Relaxed structures from a DFT study of an adlayer of atomic F on Al-terminated RuAl(100)

They can include metastable forms and reference structures, such as a clean host or a free molecule. Learned potentials proposed many of the starting structures, and made any amorphous part.

A slab (Al48F12Ru36), relaxed in rev-vdW-DF2 with the first 48 atoms held:
96
Lattice="10.7907 0 0 -4.1503 9.9606 0 0 0 25" pbc="T T F"
Al 0 0 6
Al 4.15 0.83 6
Al 8.3 1.66 6
Al 1.66 2.49 6
Al 5.81 3.32 6
Al -0.83 4.15 6
Al 3.32 4.98 6
Al 7.471 5.81 6
Al 0.83 6.64 6
Al 4.98 7.471 6
Al -1.66 8.3 6
Al 2.49 9.131 6
Ru 2.075 0.415 7.496
Ru 6.225 1.245 7.496
Ru -0.415 2.075 7.496
Ru 3.735 2.905 7.496
Ru 7.886 3.735 7.496
Ru 1.245 4.565 7.496
Ru 5.395 5.395 7.496
Ru -1.245 6.225 7.496
Ru 2.905 7.056 7.496
Ru 7.055 7.886 7.496
Ru 0.415 8.716 7.496
Ru 4.565 9.546 7.496
Al 0 0 8.993
Al 4.15 0.83 8.993
Al 8.3 1.66 8.993
Al 1.66 2.49 8.993
Al 5.81 3.32 8.993
Al -0.83 4.15 8.993
Al 3.32 4.98 8.993
Al 7.471 5.81 8.993
Al 0.83 6.64 8.993
Al 4.98 7.471 8.993
Al -1.66 8.3 8.993
Al 2.49 9.131 8.993
Ru 2.075 0.415 10.489
Ru 6.225 1.245 10.489
Ru -0.415 2.075 10.489
Ru 3.735 2.905 10.489
Ru 7.886 3.735 10.489
Ru 1.245 4.565 10.489
Ru 5.395 5.395 10.489
Ru -1.245 6.225 10.489
Ru 2.905 7.056 10.489
Ru 7.055 7.886 10.489
Ru 0.415 8.716 10.489
Ru 4.565 9.546 10.489
Al 1.709 2.458 11.936
Al -0.83 4.15 11.883
Al 7.422 5.843 11.936
Al 10.782 0.016 12.009
Al 4.174 0.814 12.005
Al 8.312 1.677 11.996
Al 5.829 3.318 12.009
Al 3.302 4.982 12.009
Al 0.819 6.623 11.996
Al 4.956 7.486 12.005
Al -1.651 8.284 12.009
Al 2.49 9.131 11.995
Ru 2.094 0.422 13.498
Ru 6.253 1.236 13.531
Ru -0.333 2.199 13.463
Ru 3.736 2.885 13.498
Ru 7.968 3.858 13.463
Ru 1.162 4.442 13.463
Ru 5.395 5.415 13.498
Ru -1.327 6.101 13.463
Ru 2.877 7.065 13.531
Ru 7.037 7.879 13.497
Ru 0.434 8.694 13.531
Ru 4.546 9.568 13.531
Al 0.005 0.024 14.895
Al 8.369 1.763 14.852
Al 5.831 3.334 14.895
Al 3.3 4.967 14.895
Al 0.762 6.538 14.853
Al -1.665 8.276 14.895
Al 4.212 0.789 15.11
Al 4.919 7.512 15.11
Al 2.49 9.131 15.129
Al 1.815 2.385 15.154
Al 7.315 5.915 15.154
Al -0.831 4.15 15.664
F 3.045 1.567 16.332
F 8.974 2.671 16.321
F 0.672 3.148 16.348
F 8.458 5.152 16.348
F 0.156 5.629 16.321
F 6.086 6.734 16.332
F 3.693 8.33 16.322
F 1.288 9.932 16.322
F 10.719 0.142 16.571
F 5.969 3.302 16.572
F 3.162 4.999 16.572
F -1.588 8.158 16.572

A slab (Al48F12Ru36), relaxed in rev-vdW-DF2 with the first 48 atoms held:
96
Lattice="10.7907 0 0 -4.1503 9.9606 0 0 0 25" pbc="T T F"
Al 0 0 6
Al 4.15 0.83 6
Al 8.3 1.66 6
Al 1.66 2.49 6
Al 5.81 3.32 6
Al -0.83 4.15 6
Al 3.32 4.98 6
Al 7.471 5.81 6
Al 0.83 6.64 6
Al 4.98 7.471 6
Al -1.66 8.3 6
Al 2.49 9.131 6
Ru 2.075 0.415 7.496
Ru 6.225 1.245 7.496
Ru -0.415 2.075 7.496
Ru 3.735 2.905 7.496
Ru 7.886 3.735 7.496
Ru 1.245 4.565 7.496
Ru 5.395 5.395 7.496
Ru -1.245 6.225 7.496
Ru 2.905 7.056 7.496
Ru 7.055 7.886 7.496
Ru 0.415 8.716 7.496
Ru 4.565 9.546 7.496
Al 0 0 8.993
Al 4.15 0.83 8.993
Al 8.3 1.66 8.993
Al 1.66 2.49 8.993
Al 5.81 3.32 8.993
Al -0.83 4.15 8.993
Al 3.32 4.98 8.993
Al 7.471 5.81 8.993
Al 0.83 6.64 8.993
Al 4.98 7.471 8.993
Al -1.66 8.3 8.993
Al 2.49 9.131 8.993
Ru 2.075 0.415 10.489
Ru 6.225 1.245 10.489
Ru -0.415 2.075 10.489
Ru 3.735 2.905 10.489
Ru 7.886 3.735 10.489
Ru 1.245 4.565 10.489
Ru 5.395 5.395 10.489
Ru -1.245 6.225 10.489
Ru 2.905 7.056 10.489
Ru 7.055 7.886 10.489
Ru 0.415 8.716 10.489
Ru 4.565 9.546 10.489
Al 8.278 1.679 11.887
Al -0.779 4.196 11.902
Al 2.457 9.08 11.911
Al 10.75 0.005 11.982
Al 4.147 0.826 11.99
Al 1.648 2.489 12
Al 5.882 3.289 12.009
Al 3.323 4.995 11.981
Al 7.463 5.819 12
Al 0.794 6.648 12.011
Al 4.983 7.482 11.998
Al -1.638 8.273 12.028
Ru 3.771 2.928 13.448
Ru 2.007 0.414 13.475
Ru -0.537 2.188 13.471
Ru 8.124 3.703 13.523
Ru 1.241 4.556 13.511
Ru 5.414 5.37 13.516
Ru -1.262 6.142 13.544
Ru 2.856 7.057 13.481
Ru 4.405 9.652 13.459
Ru 6.323 1.063 13.557
Ru 7.045 7.92 13.551
Ru 0.466 8.756 13.559
Al 10.664 0.072 14.833
Al 5.902 3.278 14.804
Al 4.982 7.469 14.83
Al 4.078 0.877 14.882
Al 3.35 4.985 14.928
Al -1.664 8.304 14.943
Al 1.831 2.405 15.034
Al 7.427 5.824 14.981
Al 0.795 6.646 15.097
Al 2.67 8.834 15.42
Al -0.482 4.056 15.451
Al 8.165 1.703 15.682
F 9.721 0.681 16.279
F 3.128 1.577 16.27
F 6.636 2.721 16.346
F 4.174 7.976 16.338
F 0.836 3.038 16.381
F 0.006 5.545 16.399
F 1.525 7.792 16.403
F 7.2 0.3 16.509
F 9.092 3.134 16.467
F 3.279 4.921 16.607
F -1.524 8.437 16.613
F 7.448 5.712 16.654

A slab (Al48F12Ru36), relaxed in rev-vdW-DF2 with the first 48 atoms held:
96
Lattice="10.7907 0 0 -4.1503 9.9606 0 0 0 25" pbc="T T F"
Al 0 0 6
Al 4.15 0.83 6
Al 8.3 1.66 6
Al 1.66 2.49 6
Al 5.81 3.32 6
Al -0.83 4.15 6
Al 3.32 4.98 6
Al 7.471 5.81 6
Al 0.83 6.64 6
Al 4.98 7.471 6
Al -1.66 8.3 6
Al 2.49 9.131 6
Ru 2.075 0.415 7.496
Ru 6.225 1.245 7.496
Ru -0.415 2.075 7.496
Ru 3.735 2.905 7.496
Ru 7.886 3.735 7.496
Ru 1.245 4.565 7.496
Ru 5.395 5.395 7.496
Ru -1.245 6.225 7.496
Ru 2.905 7.056 7.496
Ru 7.055 7.886 7.496
Ru 0.415 8.716 7.496
Ru 4.565 9.546 7.496
Al 0 0 8.993
Al 4.15 0.83 8.993
Al 8.3 1.66 8.993
Al 1.66 2.49 8.993
Al 5.81 3.32 8.993
Al -0.83 4.15 8.993
Al 3.32 4.98 8.993
Al 7.471 5.81 8.993
Al 0.83 6.64 8.993
Al 4.98 7.471 8.993
Al -1.66 8.3 8.993
Al 2.49 9.131 8.993
Ru 2.075 0.415 10.489
Ru 6.225 1.245 10.489
Ru -0.415 2.075 10.489
Ru 3.735 2.905 10.489
Ru 7.886 3.735 10.489
Ru 1.245 4.565 10.489
Ru 5.395 5.395 10.489
Ru -1.245 6.225 10.489
Ru 2.905 7.056 10.489
Ru 7.055 7.886 10.489
Ru 0.415 8.716 10.489
Ru 4.565 9.546 10.489
Al -0.837 4.145 11.894
Al 10.765 0.018 11.986
Al 4.172 0.839 11.996
Al 8.281 1.666 12.014
Al 1.69 2.491 11.951
Al 5.842 3.276 12.025
Al 3.295 4.971 11.977
Al 7.451 5.837 11.958
Al 0.826 6.653 11.997
Al 4.984 7.475 11.984
Al -1.643 8.274 12.002
Al 2.488 9.137 11.994
Ru 2.047 0.422 13.452
Ru -0.356 2.192 13.468
Ru 3.724 2.933 13.471
Ru 7.955 3.833 13.469
Ru 1.129 4.527 13.495
Ru 5.398 5.386 13.478
Ru -1.239 6.102 13.489
Ru 2.92 7.034 13.462
Ru 7.046 7.886 13.482
Ru 0.422 8.736 13.507
Ru 4.556 9.549 13.501
Ru 6.236 1.144 13.688
Al 0.005 0.024 14.887
Al 4.051 0.888 14.929
Al 8.362 1.738 14.88
Al 5.819 3.304 14.924
Al 3.298 4.976 14.896
Al -1.678 8.283 14.873
Al 1.777 2.422 15.109
Al 7.374 5.882 15.111
Al 0.843 6.671 15.067
Al 5.023 7.447 15.076
Al 2.561 8.914 15.13
Al -0.817 4.103 15.684
F 3.012 1.565 16.3
F 8.972 2.628 16.349
F 8.479 5.099 16.33
F 0.141 5.567 16.35
F 6.17 6.654 16.311
F 1.463 7.937 16.29
F 3.981 8.373 16.281
F 0.67 3.114 16.372
F -1.564 8.144 16.546
F 10.697 0.122 16.562
F 5.941 3.397 16.598
F 3.126 5.08 16.567

A slab (Al48F12Ru36), relaxed in rev-vdW-DF2 with the first 48 atoms held:
96
Lattice="10.7907 0 0 -4.1503 9.9606 0 0 0 25" pbc="T T F"
Al 0 0 6
Al 4.15 0.83 6
Al 8.3 1.66 6
Al 1.66 2.49 6
Al 5.81 3.32 6
Al -0.83 4.15 6
Al 3.32 4.98 6
Al 7.471 5.81 6
Al 0.83 6.64 6
Al 4.98 7.471 6
Al -1.66 8.3 6
Al 2.49 9.131 6
Ru 2.075 0.415 7.496
Ru 6.225 1.245 7.496
Ru -0.415 2.075 7.496
Ru 3.735 2.905 7.496
Ru 7.886 3.735 7.496
Ru 1.245 4.565 7.496
Ru 5.395 5.395 7.496
Ru -1.245 6.225 7.496
Ru 2.905 7.056 7.496
Ru 7.055 7.886 7.496
Ru 0.415 8.716 7.496
Ru 4.565 9.546 7.496
Al 0 0 8.993
Al 4.15 0.83 8.993
Al 8.3 1.66 8.993
Al 1.66 2.49 8.993
Al 5.81 3.32 8.993
Al -0.83 4.15 8.993
Al 3.32 4.98 8.993
Al 7.471 5.81 8.993
Al 0.83 6.64 8.993
Al 4.98 7.471 8.993
Al -1.66 8.3 8.993
Al 2.49 9.131 8.993
Ru 2.075 0.415 10.489
Ru 6.225 1.245 10.489
Ru -0.415 2.075 10.489
Ru 3.735 2.905 10.489
Ru 7.886 3.735 10.489
Ru 1.245 4.565 10.489
Ru 5.395 5.395 10.489
Ru -1.245 6.225 10.489
Ru 2.905 7.056 10.489
Ru 7.055 7.886 10.489
Ru 0.415 8.716 10.489
Ru 4.565 9.546 10.489
Al 1.709 2.454 11.941
Al -0.808 4.154 11.871
Al 7.424 5.833 11.896
Al 4.182 0.82 12.01
Al 8.306 1.677 11.993
Al 5.832 3.32 12.002
Al 3.3 4.981 12.007
Al 0.8 6.619 12.007
Al 4.953 7.516 11.988
Al -1.656 8.283 12.009
Al 2.482 9.14 12.001
Al 6.638 9.951 12.025
Ru 8.013 3.884 13.448
Ru 2.098 0.414 13.502
Ru -0.339 2.19 13.458
Ru 3.738 2.892 13.506
Ru 1.169 4.442 13.471
Ru 5.404 5.473 13.46
Ru -1.399 6.084 13.494
Ru 2.876 7.066 13.523
Ru 7.05 7.803 13.527
Ru 0.426 8.696 13.538
Ru 4.543 9.574 13.529
Ru 6.261 1.25 13.573
Al 5.831 3.358 14.798
Al 0.757 6.548 14.831
Al 0.01 0.003 14.882
Al 8.384 1.773 14.851
Al 3.307 4.977 14.88
Al -1.667 8.275 14.925
Al 4.204 0.787 15.11
Al 1.812 2.378 15.143
Al 4.89 7.551 15.108
Al 2.468 9.139 15.132
Al 7.153 5.695 15.414
Al -0.746 4.168 15.659
F 3.054 1.581 16.34
F 8.981 2.713 16.31
F 6.303 4.185 16.316
F 0.268 5.644 16.33
F 3.658 8.349 16.333
F 1.268 9.939 16.345
F 0.698 3.141 16.376
F -2.173 5.229 16.391
F 6.049 6.831 16.388
F 10.696 0.132 16.56
F 3.291 4.972 16.566
F -1.601 8.182 16.602

A slab (Al48F14Ru36), relaxed in rev-vdW-DF2 with the first 48 atoms held:
98
Lattice="10.7907 0 0 -4.1503 9.9606 0 0 0 25" pbc="T T F"
Al 0 0 6
Al 4.15 0.83 6
Al 8.3 1.66 6
Al 1.66 2.49 6
Al 5.81 3.32 6
Al -0.83 4.15 6
Al 3.32 4.98 6
Al 7.471 5.81 6
Al 0.83 6.64 6
Al 4.98 7.471 6
Al -1.66 8.3 6
Al 2.49 9.131 6
Ru 2.075 0.415 7.496
Ru 6.225 1.245 7.496
Ru -0.415 2.075 7.496
Ru 3.735 2.905 7.496
Ru 7.886 3.735 7.496
Ru 1.245 4.565 7.496
Ru 5.395 5.395 7.496
Ru -1.245 6.225 7.496
Ru 2.905 7.056 7.496
Ru 7.055 7.886 7.496
Ru 0.415 8.716 7.496
Ru 4.565 9.546 7.496
Al 0 0 8.993
Al 4.15 0.83 8.993
Al 8.3 1.66 8.993
Al 1.66 2.49 8.993
Al 5.81 3.32 8.993
Al -0.83 4.15 8.993
Al 3.32 4.98 8.993
Al 7.471 5.81 8.993
Al 0.83 6.64 8.993
Al 4.98 7.471 8.993
Al -1.66 8.3 8.993
Al 2.49 9.131 8.993
Ru 2.075 0.415 10.489
Ru 6.225 1.245 10.489
Ru -0.415 2.075 10.489
Ru 3.735 2.905 10.489
Ru 7.886 3.735 10.489
Ru 1.245 4.565 10.489
Ru 5.395 5.395 10.489
Ru -1.245 6.225 10.489
Ru 2.905 7.056 10.489
Ru 7.055 7.886 10.489
Ru 0.415 8.716 10.489
Ru 4.565 9.546 10.489
Al -0.83 4.149 11.904
Al 2.49 9.13 11.904
Al 10.759 0.021 12.01
Al 4.138 0.837 11.97
Al 8.3 1.66 11.998
Al 1.672 2.481 11.97
Al 5.842 3.299 12.01
Al 3.288 5.001 12.01
Al 7.457 5.817 11.969
Al 0.829 6.64 11.998
Al 4.992 7.462 11.97
Al -1.629 8.279 12.01
Ru 2.074 0.415 13.475
Ru 6.223 1.137 13.489
Ru -0.414 2.181 13.49
Ru 3.734 2.903 13.474
Ru 7.983 3.778 13.49
Ru 1.147 4.521 13.489
Ru 5.394 5.395 13.474
Ru -1.248 6.117 13.489
Ru 2.906 7.161 13.49
Ru 7.055 7.883 13.474
Ru 0.513 8.758 13.491
Ru 4.467 9.502 13.488
Al 10.771 0.011 14.86
Al 5.829 3.308 14.86
Al 3.301 4.992 14.86
Al -1.642 8.287 14.86
Al 4.069 0.883 15.092
Al 8.3 1.659 15.057
Al 1.741 2.437 15.091
Al 7.387 5.865 15.092
Al 0.828 6.638 15.057
Al 5.061 7.418 15.091
Al -0.835 4.147 15.708
Al 2.485 9.128 15.705
F 2.906 1.662 16.313
F 0.662 3.154 16.347
F 8.464 5.143 16.349
F 6.225 6.643 16.313
F 3.98 8.135 16.347
F 5.144 0.163 16.351
F 7.586 0.595 16.368
F 9.009 2.721 16.375
F 0.118 5.572 16.371
F 1.537 7.701 16.373
F 10.633 0.102 16.533
F 5.965 3.215 16.533
F 3.164 5.082 16.533
F -1.507 8.195 16.533

A slab (Al48F14Ru36), relaxed in rev-vdW-DF2 with the first 48 atoms held:
98
Lattice="10.7907 0 0 -4.1503 9.9606 0 0 0 25" pbc="T T F"
Al 0 0 6
Al 4.15 0.83 6
Al 8.3 1.66 6
Al 1.66 2.49 6
Al 5.81 3.32 6
Al -0.83 4.15 6
Al 3.32 4.98 6
Al 7.471 5.81 6
Al 0.83 6.64 6
Al 4.98 7.471 6
Al -1.66 8.3 6
Al 2.49 9.131 6
Ru 2.075 0.415 7.496
Ru 6.225 1.245 7.496
Ru -0.415 2.075 7.496
Ru 3.735 2.905 7.496
Ru 7.886 3.735 7.496
Ru 1.245 4.565 7.496
Ru 5.395 5.395 7.496
Ru -1.245 6.225 7.496
Ru 2.905 7.056 7.496
Ru 7.055 7.886 7.496
Ru 0.415 8.716 7.496
Ru 4.565 9.546 7.496
Al 0 0 8.993
Al 4.15 0.83 8.993
Al 8.3 1.66 8.993
Al 1.66 2.49 8.993
Al 5.81 3.32 8.993
Al -0.83 4.15 8.993
Al 3.32 4.98 8.993
Al 7.471 5.81 8.993
Al 0.83 6.64 8.993
Al 4.98 7.471 8.993
Al -1.66 8.3 8.993
Al 2.49 9.131 8.993
Ru 2.075 0.415 10.489
Ru 6.225 1.245 10.489
Ru -0.415 2.075 10.489
Ru 3.735 2.905 10.489
Ru 7.886 3.735 10.489
Ru 1.245 4.565 10.489
Ru 5.395 5.395 10.489
Ru -1.245 6.225 10.489
Ru 2.905 7.056 10.489
Ru 7.055 7.886 10.489
Ru 0.415 8.716 10.489
Ru 4.565 9.546 10.489
Al 1.686 2.487 11.926
Al -0.859 4.148 11.884
Al 2.492 9.127 11.918
Al 10.764 0.022 12.011
Al 4.143 0.811 11.961
Al 8.332 1.669 12.022
Al 5.842 3.305 12.009
Al 3.283 4.996 12.005
Al 7.455 5.824 11.973
Al 0.837 6.634 11.994
Al 4.984 7.455 11.973
Al -1.637 8.302 12.024
Ru 2.059 0.479 13.496
Ru 6.231 1.163 13.472
Ru -0.311 2.222 13.52
Ru 3.728 2.857 13.452
Ru 7.972 3.785 13.495
Ru 1.084 4.472 13.481
Ru 5.394 5.391 13.485
Ru -1.242 6.125 13.482
Ru 2.9 7.157 13.532
Ru 7.049 7.889 13.478
Ru 0.506 8.738 13.49
Ru 4.482 9.494 13.488
Al 3.293 4.997 14.769
Al -1.652 8.303 14.847
Al 10.772 0.013 14.881
Al 5.819 3.303 14.855
Al 8.311 1.638 15.018
Al 4.102 0.832 15.073
Al 7.39 5.877 15.088
Al 0.805 6.628 15.05
Al 5.061 7.419 15.096
Al 1.949 2.692 15.386
Al -0.896 4.112 15.704
Al 2.498 9.049 15.696
F 5.177 0.102 16.334
F 7.597 0.539 16.315
F 2.824 4.201 16.297
F 6.217 6.627 16.322
F 2.942 1.528 16.375
F 8.9 2.715 16.373
F 0.528 3.046 16.423
F 8.451 5.153 16.362
F 0.119 5.511 16.352
F 1.535 7.633 16.409
F 3.985 8.079 16.398
F 5.85 3.241 16.537
F -1.498 8.191 16.52
F 10.635 0.082 16.554

A slab (Al48F14Ru36), relaxed in rev-vdW-DF2 with the first 48 atoms held:
98
Lattice="10.7907 0 0 -4.1503 9.9606 0 0 0 25" pbc="T T F"
Al 0 0 6
Al 4.15 0.83 6
Al 8.3 1.66 6
Al 1.66 2.49 6
Al 5.81 3.32 6
Al -0.83 4.15 6
Al 3.32 4.98 6
Al 7.471 5.81 6
Al 0.83 6.64 6
Al 4.98 7.471 6
Al -1.66 8.3 6
Al 2.49 9.131 6
Ru 2.075 0.415 7.496
Ru 6.225 1.245 7.496
Ru -0.415 2.075 7.496
Ru 3.735 2.905 7.496
Ru 7.886 3.735 7.496
Ru 1.245 4.565 7.496
Ru 5.395 5.395 7.496
Ru -1.245 6.225 7.496
Ru 2.905 7.056 7.496
Ru 7.055 7.886 7.496
Ru 0.415 8.716 7.496
Ru 4.565 9.546 7.496
Al 0 0 8.993
Al 4.15 0.83 8.993
Al 8.3 1.66 8.993
Al 1.66 2.49 8.993
Al 5.81 3.32 8.993
Al -0.83 4.15 8.993
Al 3.32 4.98 8.993
Al 7.471 5.81 8.993
Al 0.83 6.64 8.993
Al 4.98 7.471 8.993
Al -1.66 8.3 8.993
Al 2.49 9.131 8.993
Ru 2.075 0.415 10.489
Ru 6.225 1.245 10.489
Ru -0.415 2.075 10.489
Ru 3.735 2.905 10.489
Ru 7.886 3.735 10.489
Ru 1.245 4.565 10.489
Ru 5.395 5.395 10.489
Ru -1.245 6.225 10.489
Ru 2.905 7.056 10.489
Ru 7.055 7.886 10.489
Ru 0.415 8.716 10.489
Ru 4.565 9.546 10.489
Al 4.165 0.826 11.945
Al 5.82 3.308 11.945
Al 7.46 5.823 11.945
Al -1.675 8.305 11.945
Al 0.034 0.013 11.995
Al 8.3 1.697 11.995
Al 1.704 2.496 11.998
Al -0.841 4.194 11.998
Al 3.331 4.937 11.998
Al 0.786 6.634 11.998
Al 4.981 7.434 11.995
Al 2.456 9.117 11.995
Ru -0.394 2.107 13.437
Ru 2.884 7.024 13.437
Ru 4.565 9.546 13.418
Ru 2.168 0.389 13.502
Ru 6.22 1.249 13.466
Ru 3.846 2.831 13.525
Ru 7.826 3.812 13.502
Ru 1.245 4.565 13.518
Ru 5.455 5.319 13.502
Ru -1.357 6.3 13.525
Ru 7.061 7.882 13.466
Ru 0.322 8.741 13.502
Al 1.679 2.502 14.914
Al -0.827 4.173 14.914
Al 3.317 4.958 14.914
Al 0.811 6.629 14.915
Al 10.732 0.103 14.995
Al 8.418 1.646 14.995
Al 4.863 7.485 14.995
Al 2.548 9.028 14.995
Al 4.339 0.691 15.384
Al 6.012 3.2 15.384
Al 7.268 5.931 15.385
Al -1.849 8.441 15.385
F 9.551 0.839 16.223
F 3.729 8.292 16.223
F 4.735 2.239 16.333
F 7.308 2.174 16.298
F -2.246 6.892 16.333
F 5.973 6.956 16.299
F -3.294 9.242 16.299
F 1.634 9.85 16.298
F 6.639 4.564 16.441
F -0.83 9.547 16.441
F 1.735 2.2 16.563
F -1.127 4.108 16.563
F 3.618 5.022 16.563
F 0.756 6.931 16.564

A slab (Al48F14Ru36), relaxed in rev-vdW-DF2 with the first 48 atoms held:
98
Lattice="10.7907 0 0 -4.1503 9.9606 0 0 0 25" pbc="T T F"
Al 0 0 6
Al 4.15 0.83 6
Al 8.3 1.66 6
Al 1.66 2.49 6
Al 5.81 3.32 6
Al -0.83 4.15 6
Al 3.32 4.98 6
Al 7.471 5.81 6
Al 0.83 6.64 6
Al 4.98 7.471 6
Al -1.66 8.3 6
Al 2.49 9.131 6
Ru 2.075 0.415 7.496
Ru 6.225 1.245 7.496
Ru -0.415 2.075 7.496
Ru 3.735 2.905 7.496
Ru 7.886 3.735 7.496
Ru 1.245 4.565 7.496
Ru 5.395 5.395 7.496
Ru -1.245 6.225 7.496
Ru 2.905 7.056 7.496
Ru 7.055 7.886 7.496
Ru 0.415 8.716 7.496
Ru 4.565 9.546 7.496
Al 0 0 8.993
Al 4.15 0.83 8.993
Al 8.3 1.66 8.993
Al 1.66 2.49 8.993
Al 5.81 3.32 8.993
Al -0.83 4.15 8.993
Al 3.32 4.98 8.993
Al 7.471 5.81 8.993
Al 0.83 6.64 8.993
Al 4.98 7.471 8.993
Al -1.66 8.3 8.993
Al 2.49 9.131 8.993
Ru 2.075 0.415 10.489
Ru 6.225 1.245 10.489
Ru -0.415 2.075 10.489
Ru 3.735 2.905 10.489
Ru 7.886 3.735 10.489
Ru 1.245 4.565 10.489
Ru 5.395 5.395 10.489
Ru -1.245 6.225 10.489
Ru 2.905 7.056 10.489
Ru 7.055 7.886 10.489
Ru 0.415 8.716 10.489
Ru 4.565 9.546 10.489
Al 4.163 0.814 11.94
Al 1.671 2.506 11.924
Al -0.877 4.159 11.877
Al 0.83 6.619 11.95
Al 2.527 9.169 11.875
Al 10.761 0.016 11.997
Al 8.275 1.652 12.029
Al 5.808 3.297 12.03
Al 3.279 4.98 12.019
Al 7.487 5.835 11.998
Al 4.999 7.464 11.978
Al -1.612 8.272 12.014
Ru 2.119 0.473 13.418
Ru 6.147 1.137 13.53
Ru -0.388 2.211 13.451
Ru 3.676 2.819 13.53
Ru 7.94 3.781 13.494
Ru 1.041 4.489 13.511
Ru 5.389 5.404 13.484
Ru 2.852 7.213 13.481
Ru 7.077 7.897 13.507
Ru 0.631 8.715 13.494
Ru 4.492 9.5 13.525
Ru -1.137 6.105 13.573
Al -0.004 0.028 14.769
Al 3.292 4.964 14.752
Al -1.595 8.289 14.759
Al 5.788 3.32 14.882
Al 8.311 1.7 14.997
Al 7.384 5.884 15.081
Al 5.051 7.416 15.074
Al 3.936 0.656 15.318
Al 1.555 2.264 15.307
Al 1.101 6.519 15.341
Al -0.89 4.301 15.721
Al 2.608 9.215 15.695
F 0.527 0.804 16.278
F 9.038 2.793 16.316
F 2.558 5.496 16.279
F 6.21 6.666 16.328
F -1.111 9.103 16.272
F 5.342 0.355 16.389
F 7.765 0.635 16.401
F 2.965 1.806 16.409
F 0.656 3.391 16.401
F 8.378 5.186 16.424
F 4.023 8.135 16.394
F -0.029 5.758 16.54
F 1.544 7.89 16.457
F 5.834 3.326 16.567

A slab (Al48F16Ru36), relaxed in rev-vdW-DF2 with the first 48 atoms held:
100
Lattice="10.7907 0 0 -4.1503 9.9606 0 0 0 25" pbc="T T F"
Al 0 0 6
Al 4.15 0.83 6
Al 8.3 1.66 6
Al 1.66 2.49 6
Al 5.81 3.32 6
Al -0.83 4.15 6
Al 3.32 4.98 6
Al 7.471 5.81 6
Al 0.83 6.64 6
Al 4.98 7.471 6
Al -1.66 8.3 6
Al 2.49 9.131 6
Ru 2.075 0.415 7.496
Ru 6.225 1.245 7.496
Ru -0.415 2.075 7.496
Ru 3.735 2.905 7.496
Ru 7.886 3.735 7.496
Ru 1.245 4.565 7.496
Ru 5.395 5.395 7.496
Ru -1.245 6.225 7.496
Ru 2.905 7.056 7.496
Ru 7.055 7.886 7.496
Ru 0.415 8.716 7.496
Ru 4.565 9.546 7.496
Al 0 0 8.993
Al 4.15 0.83 8.993
Al 8.3 1.66 8.993
Al 1.66 2.49 8.993
Al 5.81 3.32 8.993
Al -0.83 4.15 8.993
Al 3.32 4.98 8.993
Al 7.471 5.81 8.993
Al 0.83 6.64 8.993
Al 4.98 7.471 8.993
Al -1.66 8.3 8.993
Al 2.49 9.131 8.993
Ru 2.075 0.415 10.489
Ru 6.225 1.245 10.489
Ru -0.415 2.075 10.489
Ru 3.735 2.905 10.489
Ru 7.886 3.735 10.489
Ru 1.245 4.565 10.489
Ru 5.395 5.395 10.489
Ru -1.245 6.225 10.489
Ru 2.905 7.056 10.489
Ru 7.055 7.886 10.489
Ru 0.415 8.716 10.489
Ru 4.565 9.546 10.489
Al -0.849 4.136 11.895
Al 0.805 6.657 11.908
Al 2.497 9.154 11.895
Al 10.757 0.022 11.994
Al 4.192 0.819 11.983
Al 8.321 1.646 12.01
Al 1.672 2.556 11.973
Al 5.873 3.279 12.008
Al 3.273 5.012 12.02
Al 7.497 5.776 11.983
Al 4.925 7.434 11.972
Al -1.627 8.279 12.034
Ru 2.077 0.481 13.402
Ru 3.76 2.904 13.438
Ru 5.406 5.373 13.438
Ru 6.995 7.858 13.402
Ru 6.298 1.142 13.539
Ru -0.364 2.163 13.464
Ru 8.009 3.707 13.538
Ru 1.085 4.669 13.489
Ru -1.174 6.108 13.517
Ru 2.748 7.162 13.489
Ru 0.551 8.696 13.517
Ru 4.504 9.464 13.463
Al 5.839 3.301 14.87
Al 3.316 4.983 14.927
Al -1.765 8.37 14.9
Al -4.084 9.916 14.892
Al 4.089 0.871 15.018
Al 7.41 5.85 15.017
Al 1.873 2.634 15.197
Al 4.931 7.218 15.198
Al 8.414 1.585 15.262
Al 0.537 6.836 15.409
Al -0.994 4.218 15.681
Al 2.363 9.258 15.681
F 0.355 2.945 16.143
F 4.059 8.502 16.14
F -2.954 9.163 16.14
F 9.818 0.648 16.165
F 2.609 3.976 16.249
F 3.972 6.024 16.25
F 2.801 1.455 16.259
F 6.375 6.813 16.259
F -0.83 7.747 16.317
F 4.972 0.103 16.405
F 8.459 5.331 16.404
F 7.31 0.757 16.465
F 8.753 2.921 16.464
F 0.199 5.405 16.492
F 1.728 7.7 16.492
F 5.762 3.353 16.551
